Relaxed crystal structures

Ni3Fe2TeO9 (P3c1), relaxed in r2SCAN+U:
{"group": "P3c1", "cell": {"a": 5.103, "c": 13.822}, "sites": [["Te", "2a", 0, 0, 0.34], ["Ni", "2a", 0, 0, 0.1348], ["Ni", "2b", "1/3", "2/3", 0.3142], ["Fe", "2b", "1/3", "2/3", 0.0255], ["Ni", "2c", "2/3", "1/3", 0.48], ["Fe", "2c", "2/3", "1/3", 0.1741], ["O", "6d", 0.3016, 0.0072, 0.2492], ["O", "6d", 0.9762, 0.349, 0.5796], ["O", "6d", 0.3093, 0.3399, 0.4093]]}

Ni3Fe8TeO18 (P3), relaxed in r2SCAN+U:
{"group": "P3", "cell": {"a": 5.071, "c": 13.825}, "sites": [["Te", "1a", 0, 0, 0.3404], ["Ni", "1a", 0, 0, 0.135], ["Ni", "1b", "1/3", "2/3", 0.3146], ["Ni", "1c", "2/3", "1/3", 0.4824], ["Fe", "1b", "1/3", "2/3", 0.5246], ["Fe", "1a", 0, 0, 0.6428], ["Fe", "1c", "2/3", "1/3", 0.685], ["Fe", "1b", "1/3", "2/3", 0.8081], ["Fe", "1a", 0, 0, 0.8515], ["Fe", "1c", "2/3", "1/3", 0.9715], ["Fe", "1b", "1/3", "2/3", 0.0181], ["Fe", "1c", "2/3", "1/3", 0.173], ["O", "3d", 0.3022, 0.0069, 0.2503], ["O", "3d", 0.3115, 0.341, 0.4108], ["O", "3d", 0.9776, 0.3361, 0.5804], ["O", "3d", -0.0003, 0.6939, 0.7455], ["O", "3d", 0.6393, 0.6677, 0.9111], ["O", "3d", 0.6547, 0.028, 0.0786]]}

Ni3Fe6TeO15 (R3c), relaxed in r2SCAN+U:
{"group": "R3c", "cell": {"a": 5.072, "c": 69.134}, "sites": [["Te", "6a", 0, 0, 0.0683], ["Ni", "6a", 0, 0, 0.2295], ["Ni", "6a", 0, 0, 0.4299], ["Ni", "6a", 0, 0, 0.3694], ["Fe", "6a", 0, 0, 0.0263], ["Fe", "6a", 0, 0, 0.2715], ["Fe", "6a", 0, 0, 0.1286], ["Fe", "6a", 0, 0, 0.4703], ["Fe", "6a", 0, 0, 0.3286], ["Fe", "6a", 0, 0, 0.1702], ["O", "18b", 0.3361, 0.9758, 0.0157], ["O", "18b", 0.7069, 0.0008, 0.05], ["O", "18b", 0.6868, 0.6584, 0.0823], ["O", "18b", 0.0219, 0.6637, 0.1162], ["O", "18b", 0.0004, 0.3069, 0.1493]]}

NiFe2O4 (Cm), relaxed in r2SCAN+U:
{"group": "Cm", "cell": {"a": 10.232, "b": 5.98, "c": 8.763, "beta": 125.13}, "sites": [["Ni", "2a", 0, 0, 0], ["Ni", "4b", 0.5784, 0.2544, 0.3314], ["Fe", "2a", 0.7142, 0, 0.0963], ["Fe", "2a", 0.2918, 0, 0.9067], ["Fe", "2a", 0.3282, 0, 0.3125], ["Fe", "2a", 0.6711, 0, 0.6762], ["Fe", "4b", 0.4188, 0.253, 0.657], ["O", "2a", 0.9262, 0, 0.1714], ["O", "2a", 0.0718, 0, 0.8179], ["O", "4b", 0.166, 0.2363, 0.1712], ["O", "4b", 0.8355, 0.2394, 0.8219], ["O", "2a", 0.4207, 0, 0.1692], ["O", "2a", 0.577, 0, 0.8243], ["O", "2a", 0.2603, 0, 0.4955], ["O", "2a", 0.7517, 0, 0.5113], ["O", "4b", -0.0012, 0.281, 0.5012]]}

Ni3Fe8TeO18 (Pc), relaxed in r2SCAN+U:
{"group": "Pc", "cell": {"a": 5.467, "b": 5.07, "c": 22.352, "beta": 95.64}, "sites": [["Te", "2a", 0.8119, 0.0029, 0.0328], ["Ni", "2a", 0.2943, 0.4997, 0.035], ["Ni", "2a", 0.6888, 0.501, 0.9639], ["Ni", "2a", 0.6972, 0.5078, 0.1351], ["Fe", "2a", 0.2218, -0.0098, 0.9599], ["Fe", "2a", 0.7937, -0.0049, 0.2028], ["Fe", "2a", 0.225, 0.009, 0.1364], ["Fe", "2a", 0.2876, 0.5073, 0.1997], ["Fe", "2a", 0.7855, -0.0099, 0.3655], ["Fe", "2a", 0.211, 0.0015, 0.2974], ["Fe", "2a", 0.2928, 0.502, 0.3667], ["Fe", "2a", 0.7102, 0.4942, 0.2976], ["O", "2a", -0.0083, 0.2929, -0.0005], ["O", "2a", 0.8467, 0.8559, 0.9513], ["O", "2a", 0.1437, 0.8592, 0.051], ["O", "2a", 0.5119, 0.1799, 0.0012], ["O", "2a", 0.6596, 0.6773, 0.0498], ["O", "2a", 0.3373, 0.6468, 0.9479], ["O", "2a", 0.0052, 0.7107, 0.1675], ["O", "2a", 0.1497, 0.1602, 0.2176], ["O", "2a", 0.8445, 0.1542, 0.1108], ["O", "2a", 0.5043, 0.8133, 0.1684], ["O", "2a", 0.347, 0.3506, 0.1171], ["O", "2a", 0.6574, 0.3412, 0.2187], ["O", "2a", -0.0002, 0.3019, 0.3342], ["O", "2a", 0.8492, 0.8452, 0.2829], ["O", "2a", 0.1537, 0.8469, 0.3837], ["O", "2a", 0.4991, 0.1923, 0.3334], ["O", "2a", 0.6457, 0.655, 0.3818], ["O", "2a", 0.3456, 0.6543, 0.2816]]}

Ni3Fe6TeO15 (R3), relaxed in r2SCAN+U:
{"group": "R3", "cell": {"a": 5.073, "c": 69.065}, "sites": [["Te", "3a", 0, 0, 0.0681], ["Te", "3a", 0, 0, 0.4686], ["Ni", "3a", 0, 0, 0.3692], ["Ni", "3a", 0, 0, 0.7294], ["Ni", "3a", 0, 0, 0.4284], ["Ni", "3a", 0, 0, 0.7699], ["Ni", "3a", 0, 0, 0.1298], ["Ni", "3a", 0, 0, 0.8302], ["Fe", "3a", 0, 0, 0.1718], ["Fe", "3a", 0, 0, 0.5289], ["Fe", "3a", 0, 0, 0.8707], ["Fe", "3a", 0, 0, 0.2286], ["Fe", "3a", 0, 0, 0.5707], ["Fe", "3a", 0, 0, 0.9283], ["Fe", "3a", 0, 0, 0.2705], ["Fe", "3a", 0, 0, 0.6282], ["Fe", "3a", 0, 0, 0.9702], ["Fe", "3a", 0, 0, 0.3283], ["Fe", "3a", 0, 0, 0.6699], ["Fe", "3a", 0, 0, 0.0261], ["O", "9b", 0.3359, 0.9759, 0.0155], ["O", "9b", 0.7063, 0.0005, 0.0498], ["O", "9b", 0.6894, 0.6603, 0.0823], ["O", "9b", 0.7029, -0.0032, 0.4503], ["O", "9b", 0.6876, 0.6584, 0.4827], ["O", "9b", 0.022, 0.6634, 0.5166], ["O", "9b", 0.0007, 0.3059, 0.5496], ["O", "9b", 0.695, 0.0002, 0.2494], ["O", "9b", -0.0006, 0.305, 0.9491], ["O", "9b", 0.694, 0.0006, 0.649]]}

Ni3Fe6TeO15 (R32), relaxed in r2SCAN+U:
{"group": "R32", "cell": {"a": 5.072, "c": 69.125}, "sites": [["Te", "6c", 0, 0, 0.919], ["Ni", "6c", 0, 0, 0.5802], ["Ni", "6c", 0, 0, 0.2806], ["Ni", "6c", 0, 0, 0.2201], ["Fe", "6c", 0, 0, 0.8769], ["Fe", "6c", 0, 0, 0.6221], ["Fe", "6c", 0, 0, 0.9791], ["Fe", "6c", 0, 0, 0.321], ["Fe", "6c", 0, 0, 0.1793], ["Fe", "6c", 0, 0, 0.5208], ["O", "18f", 0.3367, 0.9763, 0.8665], ["O", "18f", 0.7064, 0.0005, 0.9008], ["O", "18f", 0.6873, 0.6586, 0.9332], ["O", "18f", 0.0218, 0.663, 0.967], ["O", "9d", 0.3058, 0, 0], ["O", "9e", 0.6925, 0, 0.5]]}
